Relaxed structures: amorphous Hf54Ta32Ti14 oxide

A learned potential made each cell by melting and quenching, and DFT then relaxed it at 0 K.

A cell of the glass, with its volume free (Hf17O67Ta10Ti4), relaxed in r2SCAN+rVV10:
98
Lattice="10.7726 0 0 0 10.7726 0 0 0 10.7726" pbc="T T T"
O 4.329 0.441 0.101
Hf 5.911 1.631 0.182
O 7.757 5.581 0.217
O 9.891 7.706 0.406
O 1.562 7.999 0.628
Hf 7.983 7.452 0.695
O 6.85 3.314 0.882
O 10.545 4.765 0.977
Ti 3.251 4.498 1.109
O 6.921 0.225 1.297
Hf 8.668 4.017 1.464
O 5.085 5.448 1.504
Hf 0.443 6.574 1.598
O 10.565 9.745 1.791
Hf 8.985 0.325 1.893
O 2.217 5.615 1.948
O 6.611 7.969 1.996
O 3.842 3.066 2.103
O 9.571 2.272 2.191
O 8.998 6.069 2.456
O 2.068 9.621 2.855
Hf 6.237 9.854 2.894
Hf 5.345 6.576 3.144
O 8.242 9.623 3.137
O 4.656 8.439 3.283
O 4.432 0.36 3.369
O 7.868 3.905 3.445
O 0.316 7.459 3.37
O 1.766 1.954 3.49
O 7.274 1.081 3.649
Ta 0.396 9.309 3.648
Ta 3.683 2.09 3.712
O 10.16 0.302 3.835
Hf 10.644 2.313 4.028
O 5.381 2.98 4.271
Ta 8.607 5.552 4.271
O 6.986 6.484 4.28
Hf 3.36 9.521 4.311
O 10.276 4.317 4.365
O 4.082 5.726 4.414
Ta 7.088 2.587 4.894
O 6.428 9.778 4.981
Hf 8.413 10.629 5.059
O 9.742 8.98 5.232
O 8.941 1.882 5.279
O 1.504 9.631 5.273
O 3.304 2.359 5.55
O 3.347 7.918 5.677
O 9.605 6.29 5.77
O 0.522 2.645 5.95
O 7.694 4.324 5.962
O 1.825 5.401 6.048
O 3.929 10.554 6.002
Ta 3.597 6.032 6.239
O 6.58 1.247 6.27
Hf 0.099 4.595 6.371
O 5.572 5.937 6.508
Ta 5.644 10.265 6.739
Hf 2.076 1.911 6.988
Ta 9.597 8.18 7
O 8.275 9.812 6.991
O 0.606 7.771 7.116
O 5.838 8.391 7.133
Hf 2.265 8.953 7.16
Ta 7.076 5.562 7.435
O 3.824 4.501 7.564
O 1.689 0.108 7.666
O 8.3 6.974 7.765
O 3.161 7.122 8.015
O 9.327 1.387 8.127
O 9.75 4.325 8.104
O 1.447 3.547 8.167
O 4.049 9.672 8.284
O 3.349 1.858 8.613
O 6.262 10.383 8.628
O 6.983 4.11 8.668
Ti 8.558 2.844 8.786
O 9.934 9.145 8.783
Hf 8.317 10.587 8.936
O 6.025 6.457 9.033
Ti 3.279 3.727 9.052
Ta 5.558 8.424 9.063
O 1.809 8.913 9.253
Hf 2.917 0.101 9.578
O 7.319 1.589 9.577
Hf 0.324 4.237 9.83
O 1.086 6.054 9.754
Ti 2.616 7.155 9.836
O 7.266 8.63 10.01
O 4.789 3.224 10.189
O 3.713 5.431 10.156
O 9.371 3.13 10.37
Hf 5.875 4.913 10.444
O 4.262 8.055 10.379
Ta 0.266 9.343 10.547
O 1.208 0.197 10.62
O 2.074 3.574 10.672
O 9.29 10.555 10.726

A cell of the glass, with its volume free (Hf17O69Ta10Ti5), relaxed in r2SCAN+rVV10:
101
Lattice="10.8328 0 0 0 10.8328 0 0 0 10.8328" pbc="T T T"
O 2.978 4.21 0.099
O 9.592 10.191 0.424
Hf 6.434 1.174 0.491
O 1.334 9.697 0.705
O 8.242 7.622 0.837
Hf 4.999 9.172 0.813
O 0.991 1.746 1.048
Ta 3.72 5.82 1.046
O 6.892 10.026 1.027
O 5.087 2.712 1.096
Ta 1.347 7.869 1.057
Hf 1.195 3.816 1.288
O 5.328 7.165 1.258
O 1.784 5.869 1.371
O 9.161 3.023 1.537
O 4.791 0.341 1.68
O 7.363 1.421 2.253
O 2.801 3.239 2.426
O 0.015 7.737 2.524
Ta 8.895 7.438 2.562
O 2.792 7.986 2.592
Ta 4.077 1.985 2.686
O 4.195 5.545 2.821
O 5.407 9.08 2.865
O 0.496 4.248 3.117
Hf 6.965 10.401 3.11
O 9.253 5.643 3.181
Ta 8.636 2.567 3.291
O 8.413 9.082 3.289
Hf 5.114 7.242 3.443
O 7.072 6.778 3.461
O 7.317 3.811 3.595
O 0.504 9.945 3.637
O 2.749 0.912 3.66
O 10.52 1.911 3.839
O 4.993 2.494 4.2
Hf 1.579 8.339 4.227
Ta 1.006 0.711 4.334
O 8.263 0.872 4.354
Ti 10.789 5.154 4.502
Hf 7.795 5.42 4.811
O 1.38 6.369 4.778
O 6.094 10.451 4.967
O 3.034 9.292 5.132
O 9.202 3.801 5.173
O 9.519 6.483 5.383
O 5.208 7.805 5.371
O 5.806 4.881 5.685
Ti 5.132 3.126 5.994
O 8.807 9.4 5.978
Ta 7.774 0.088 6.059
O 0.815 0.31 6.147
O 6.541 1.999 6.249
O 3.257 3.118 6.207
O 0.582 8.3 6.194
O 0.642 4.432 6.267
Hf 4.613 9.731 6.286
O 7.325 6.723 6.474
O 3.463 6.122 6.729
Hf 1.431 6.42 6.92
Ta 5.323 6.466 6.872
Hf 9.722 3.062 7.042
Hf 9.042 7.673 7.022
O 8.624 1.367 7.279
O 4.479 0.799 7.365
O 6.571 10.319 7.413
Ta 2.007 3.435 7.574
Hf 0.744 9.738 7.621
O 0.542 2.299 7.726
O 4.743 8.259 7.749
O 2.9 9.915 7.712
O 10.432 6.444 7.853
O 5.318 3.298 8.06
Hf 6.423 1.484 8.259
O 1.751 7.921 8.431
O 9.153 4.106 8.539
O 1.877 5.043 8.466
O 9.78 9.365 8.47
O 5.809 6.071 8.608
Ti 3.377 0.574 8.857
O 2.901 2.437 9
Ti 3.385 8.43 8.986
O 8.293 7.35 9.064
O 1.326 0.207 9.222
O 7.387 0.267 9.676
Hf 9.836 5.912 9.677
O 4.956 1.274 9.8
O 9.822 1.752 10.038
Hf 4.596 3.37 10.017
O 7.097 2.73 10.071
O 6.173 8.505 10.104
Hf 8.222 9.325 10.079
O 3.775 9.926 10.063
Hf 6.686 6.519 10.38
Ti 8.929 3.278 10.507
O 0.089 7.288 10.645
O 10.671 4.337 10.672
O 8.179 5.175 10.655
Ta 0.236 0.449 10.788
O 5.245 5.115 10.811
O 3.189 7.531 10.775

A cell of the glass, with its volume free (Hf17O67Ta10Ti4), relaxed in r2SCAN+rVV10:
98
Lattice="10.7119 0 0 0 10.7119 0 0 0 10.7119" pbc="T T T"
Ta 7.503 7.801 0.075
O 0.332 3.668 0.347
O 1.128 8.144 0.272
O 5.927 6.973 0.418
O 2.389 5.174 0.45
O 1.991 0.296 0.703
O 5.196 4.007 0.792
Ta 2.83 9.139 0.866
O 10.401 5.933 0.964
O 7.364 9.695 1.041
Hf 4.272 6.066 1.123
O 4.563 9.833 1.071
O 6.847 1.405 1.182
O 9.951 1.275 1.303
Ta 10.406 7.916 1.514
O 8.535 7.521 1.694
Hf 1.046 4.701 2.046
Hf 8.366 0.263 2.191
Hf 6.229 3.021 2.238
O 3.324 7.595 2.197
O 10.059 9.693 2.221
O 7.758 4.312 2.319
Hf 0.956 0.628 2.363
O 1.558 2.679 2.44
O 1.862 9.452 2.616
O 4.609 1.586 2.703
O 5.462 6.187 2.707
O 2.977 4.69 2.796
O 0.807 7.012 2.925
O 10.29 4.627 3.43
Ta 3.263 2.86 3.467
O 8.096 2.158 3.621
O 5.72 9.391 3.744
O 5.124 3.724 3.824
Ti 4.395 0.001 3.874
O 2.555 0.89 3.893
Ta 2.344 7.846 3.879
Ta 8.636 4.035 3.979
O 8.103 10.406 4.174
O 0.058 0.77 4.271
Hf 5.225 5.753 4.515
O 3.346 6.549 4.739
O 3.2 9.396 4.779
Ti 7.02 8.854 4.891
O 8.722 7.951 4.979
O 7.357 5.012 5.052
O 2.762 3.165 5.206
O 0.897 8.497 5.205
O 4.92 0.923 5.263
Hf 9.084 1.03 5.386
O 9.652 3.097 5.518
Hf 1.466 10.519 5.466
O 6.122 7.289 5.746
O 10.322 5.985 6.343
Ta 10.073 7.809 6.264
O 4.938 4.842 6.421
O 6.586 9.742 6.458
O 10.125 10.421 6.562
O 7.553 1.601 6.666
Hf 3.378 3.77 6.978
O 2.242 0.503 7.051
Hf 5.691 0.849 7.106
Ti 10.319 4.105 7.054
Hf 6.793 5.362 7.142
O 1.452 4.019 7.402
O 8.514 4.411 7.524
O 3.682 7.921 7.498
O 8.877 8.361 7.65
Hf 5.615 8.421 7.726
O 4.188 2.135 7.766
O 0.687 8.479 7.945
O 10.083 2.505 8.078
O 4.79 10.298 8.339
Hf 8.033 2.576 8.442
O 6.341 6.744 8.388
O 6.36 3.869 8.455
O 1.941 6.081 8.67
Ta 9.848 9.713 8.728
Ta 2.365 7.843 8.794
Hf 2.734 0.717 8.988
O 3.581 4.246 9.035
O 10.5 4.95 9
O 6.409 1.478 9.098
O 0.618 0.131 9.24
O 8.856 0.583 9.222
O 1.716 2.427 9.49
O 6.665 9.091 9.462
Ta 1.621 4.406 9.582
O 2.8 9.564 9.616
Hf 5.019 3.048 9.709
O 8.273 6.194 10.044
Hf 10.473 1.823 10.09
O 4.235 1.345 10.339
O 8.697 3.15 10.27
O 9.47 8.699 10.285
O 3.514 7.473 10.42
Ti 9.407 4.903 10.474
Hf 5.921 10.702 10.562

A cell of the glass, with its volume free (Hf17O69Ta10Ti5), relaxed in r2SCAN+rVV10:
101
Lattice="10.842 0 0 0 10.842 0 0 0 10.842" pbc="T T T"
Hf 0.443 1.4 0.21
O 7.952 2.958 0.247
Hf 1.491 4.647 0.283
O 5.032 3.85 0.428
Ti 4.782 5.796 0.387
O 5.62 10.361 0.433
O 10.347 10.389 0.406
O 2.009 0.06 0.523
O 3.04 5.896 0.476
Hf 6.662 1.606 0.725
Ti 9.062 4.236 0.687
O 10.629 5.724 0.796
O 5.432 7.509 0.769
O 0.557 7.975 0.762
Hf 8.505 9.749 0.861
O 10.667 3.255 1.019
O 3.875 1.779 1.1
O 3.334 9.362 1.826
O 8.019 0.64 1.974
Ta 5.109 8.866 1.989
O 2.275 3.936 2.068
O 8.286 4.978 2.104
O 1.018 1.462 2.304
O 5.112 5.361 2.299
Hf 2.853 0.45 2.377
Hf 4.344 3.407 2.487
Hf 10.753 6.919 2.528
O 9.444 8.56 2.508
O 6.04 2.169 2.567
O 7.042 9.243 2.625
Ti 0.718 3.214 3.04
O 0.024 4.972 3.171
O 4.882 10.575 3.423
O 1.473 7.55 3.498
O 4.731 7.698 3.452
Hf 6.822 0.463 3.618
O 3.467 1.946 3.715
O 9.854 2.886 4.043
Hf 8.854 4.763 4.001
O 7.078 7.023 4.083
Ta 8.384 8.372 4.146
O 2.174 10.276 4.1
Ta 5.413 5.993 4.176
O 9.532 6.674 4.22
O 4.201 4.279 4.357
O 6.834 4.537 4.57
O 1.405 3.175 4.757
Ta 1.436 8.74 4.936
O 7.908 10.093 4.94
O 10.314 8.969 5.079
Ti 4.067 10.019 5.115
O 6.831 1.653 5.157
Hf 3.273 2.782 5.562
O 3.171 8.541 5.675
O 5.636 9.456 5.796
O 4.922 6.313 5.942
Hf 10.641 2.795 6.012
O 8.864 4.072 6.006
O 3.656 0.662 6.112
Hf 6.829 3.244 6.207
O 8.234 8.028 6.291
O 0.86 7.154 6.382
O 2.692 4.622 6.654
O 9.731 1.288 6.843
O 4.916 3.293 6.777
O 1.123 9.811 6.778
O 1.651 1.941 6.928
Ta 7.097 9.442 6.967
Hf 10.159 8.547 7.129
O 0.024 4.363 7.329
O 6.777 5.091 7.511
Ta 1.434 5.72 7.479
Hf 4.679 5.23 7.623
Ta 2.236 0.271 7.667
O 6.73 0.411 7.709
Hf 8.695 4.922 7.92
O 3.108 6.806 7.89
O 8.884 9.955 7.871
O 7.916 2.828 8.021
O 9.596 6.747 8.021
O 3.786 9.746 8.164
Ta 8.675 1.111 8.455
O 6.069 8.826 8.471
O 3.629 1.139 8.908
Ti 4.088 7.962 8.855
O 3.649 4.161 9.088
O 0.249 8.525 9.059
O 1.135 0.12 9.177
Hf 5.394 10.756 9.221
O 5.105 6.376 9.344
O 1.041 5.719 9.366
O 9.962 1.818 9.57
O 5.702 1.866 9.782
O 8.925 5.157 9.895
O 7.803 0.228 10.145
Ta 3.887 2.635 10.112
Hf 10.076 6.974 10.053
O 2.919 8.415 10.141
O 1.891 2.774 10.378
Ta 1.285 9.323 10.53
O 8.595 8.055 10.691

A cell of the glass, with its volume free (Hf17O67Ta10Ti4), relaxed in r2SCAN+rVV10:
98
Lattice="10.8415 0 0 0 10.8415 0 0 0 10.8415" pbc="T T T"
O 8.69 1.62 0.026
Hf 1.865 5.084 0.143
O 10.532 5.391 0.367
O 8.788 7.365 0.503
O 4.993 0.234 0.632
O 2.231 7.016 0.704
Hf 5.392 4.519 0.806
O 4.93 6.431 0.761
O 0.21 2.297 0.925
Ta 6.593 7.405 0.923
O 2.153 10.053 0.975
O 7.187 5.53 1.198
O 7.337 9.334 1.22
O 10.355 10.55 1.246
Ta 1.277 0.881 1.515
O 8.989 3.601 1.647
O 7.045 1.174 1.863
O 2.09 4.323 1.876
Ta 3.356 8.762 1.897
Hf 9.264 9.005 1.917
Hf 9.101 1.447 2.046
Hf 9.202 5.636 2.065
O 5.299 8.37 2.099
O 2.713 1.745 2.376
Hf 5.941 10.381 2.381
O 4.692 3.867 2.525
O 10.445 7.499 2.616
O 7.762 7.422 2.888
O 3.925 10.137 2.999
Ti 2.987 3.417 3.146
O 2.214 7.968 3.12
O 0.183 1.173 3.183
O 0.019 5.08 3.158
O 8.71 10.419 3.239
Ta 1.032 6.512 3.698
O 8.225 5.079 3.778
O 8.857 2.073 4.02
O 2.736 5.581 4.156
O 6.281 10.122 4.361
O 1.684 2.949 4.52
Ta 7.116 6.569 4.504
O 5.385 7.348 4.859
Ta 10.805 1.988 4.952
O 6.169 4.895 4.969
Hf 8.132 0.077 5.137
O 3.992 3.465 5.113
Hf 7.864 3.544 5.106
Ti 4.287 5.279 5.159
O 0.239 6.967 5.307
O 1.488 0.671 5.481
O 9.909 3.72 5.498
O 6.92 1.816 5.581
O 8.936 9.068 5.59
Hf 4.999 9.263 5.74
O 3.089 8.929 5.784
O 9.789 0.829 6.048
O 8.126 6.722 6.006
Hf 2.769 2.171 6.169
O 4.239 0.602 6.254
Ta 9.843 7.767 6.553
Hf 1.876 10.032 6.806
O 0.849 2.828 6.882
O 3.983 5.676 6.852
O 6.893 10.349 6.874
O 8.054 3.982 7.077
O 0.283 8.962 7.186
Hf 5.898 1.304 7.27
Hf 10.078 4.012 7.512
O 5.406 8.464 7.53
O 5.438 3.354 7.635
O 10.303 6.02 7.708
O 2.204 0.862 7.963
O 2.952 3.231 8.009
O 8.747 7.991 8.31
Ta 7.022 8.888 8.449
Ta 4.142 4.666 8.487
O 7.338 1.962 8.603
Ti 7.007 3.781 8.713
O 2.642 9.391 8.675
Ti 1.304 2.247 8.813
O 10.282 2.276 8.81
O 4.993 0.817 9.036
O 2.783 6.154 9.054
O 5.829 5.22 9.2
O 8.774 4.644 9.36
O 0.866 4.024 9.535
O 7.297 10.298 9.541
Hf 9.695 6.606 9.674
O 0.482 7.727 9.731
Ta 2.369 7.819 9.769
O 6.555 7.761 9.904
Hf 3.524 10.805 10.031
O 3.678 4.225 10.415
Hf 6.714 1.143 10.546
O 2.068 1.345 10.45
O 6.38 3.153 10.533
Hf 9.794 3.325 10.621
O 3.84 8.778 10.701

A cell of the glass, with its volume free (Hf17O67Ta10Ti4), relaxed in r2SCAN+rVV10:
98
Lattice="10.7717 0 0 0 10.7717 0 0 0 10.7717" pbc="T T T"
Hf 4.96 1.021 0.082
O 7.626 4.986 0.053
Hf 8 7.111 0.158
O 4.703 9.616 0.452
O 0.85 9.851 0.506
Hf 2.638 8.592 0.721
O 0.806 2.014 1.099
Ta 2.646 2.639 1.058
O 4.679 2.913 1.059
O 9.15 8.566 1.132
O 6.583 0.615 1.244
O 9.639 0.395 1.262
O 8.868 2.824 1.255
O 0.541 5.327 1.487
O 3.389 0.878 1.624
O 3.824 7.293 1.748
O 6.656 7.85 1.761
Ti 6.118 9.623 1.906
O 8.784 6.282 2.043
Ti 7.828 4.405 2.062
O 2.306 9.597 2.402
O 6.184 5.313 2.466
Hf 0.523 10.728 2.467
Hf 8.079 1.232 2.603
O 6.896 2.891 2.634
O 2.858 3.485 2.773
O 7.712 9.958 2.875
Hf 5.02 3.563 3.036
Ta 5.085 6.946 3.104
Ta 10.444 5.451 3.186
Hf 8.637 8.172 3.241
O 4.906 9.465 3.166
O 10.592 9.064 3.389
Ta 3.319 0.097 3.55
O 8.95 4.262 3.466
O 4.79 1.495 3.63
O 1.722 1.019 3.686
O 4.115 5.386 3.65
O 9.825 0.858 3.752
O 1.461 6.473 3.924
O 0.637 4.072 4.043
Ti 2.297 4.835 4.189
O 6.879 7.394 4.204
O 9.825 6.874 4.376
O 7.513 1.037 4.648
O 2.382 9.31 4.724
O 4.426 7.627 4.864
O 5.731 3.418 4.984
Hf 0.685 8.1 5.087
O 8.659 9.153 5.286
O 3.771 0.291 5.494
Ta 9.161 0.34 5.506
Hf 5.601 1.307 5.499
O 2.763 4.74 5.895
Ta 6.195 7.851 5.952
O 5.71 9.721 6.025
Ti 3.562 9.281 6.123
O 0.046 10.009 6.113
O 5.593 5.922 6.312
O 2.326 7.648 6.499
O 10.212 1.526 6.615
O 7.051 2.151 6.907
O 4.595 2.335 6.945
Hf 6.007 3.998 6.891
O 10.679 7.536 6.963
Hf 3.604 6.085 7.062
O 7.478 7.625 7.282
O 8.3 10.611 7.32
O 4.639 7.997 7.448
Hf 9.122 8.715 7.423
O 2.027 1.995 7.528
O 2.316 9.954 7.506
Ta 0.848 0.591 7.584
O 7.721 4.747 7.776
O 4.45 4.611 8.193
Hf 1.5 8.071 8.387
O 2.05 6.057 8.534
Hf 7.289 1.15 8.58
Hf 3.595 2.797 8.577
O 10.763 9.484 8.711
O 5.928 10.539 9.177
O 0.296 1.092 9.347
O 5.599 2.25 9.342
Ta 8.676 4.551 9.326
Hf 5.184 8.72 9.314
O 8.475 2.637 9.362
O 8.634 8.518 9.494
O 3.188 8.575 9.52
O 9.704 6.141 9.715
O 8.707 0.39 9.949
O 10.502 3.778 9.875
O 6.264 7.298 10.003
O 3.137 1.524 10.074
Hf 0.968 5.424 10.282
O 2.446 3.967 10.405
O 1.216 7.441 10.521
Ta 9.84 9.711 10.527
Ta 9.947 1.977 10.662
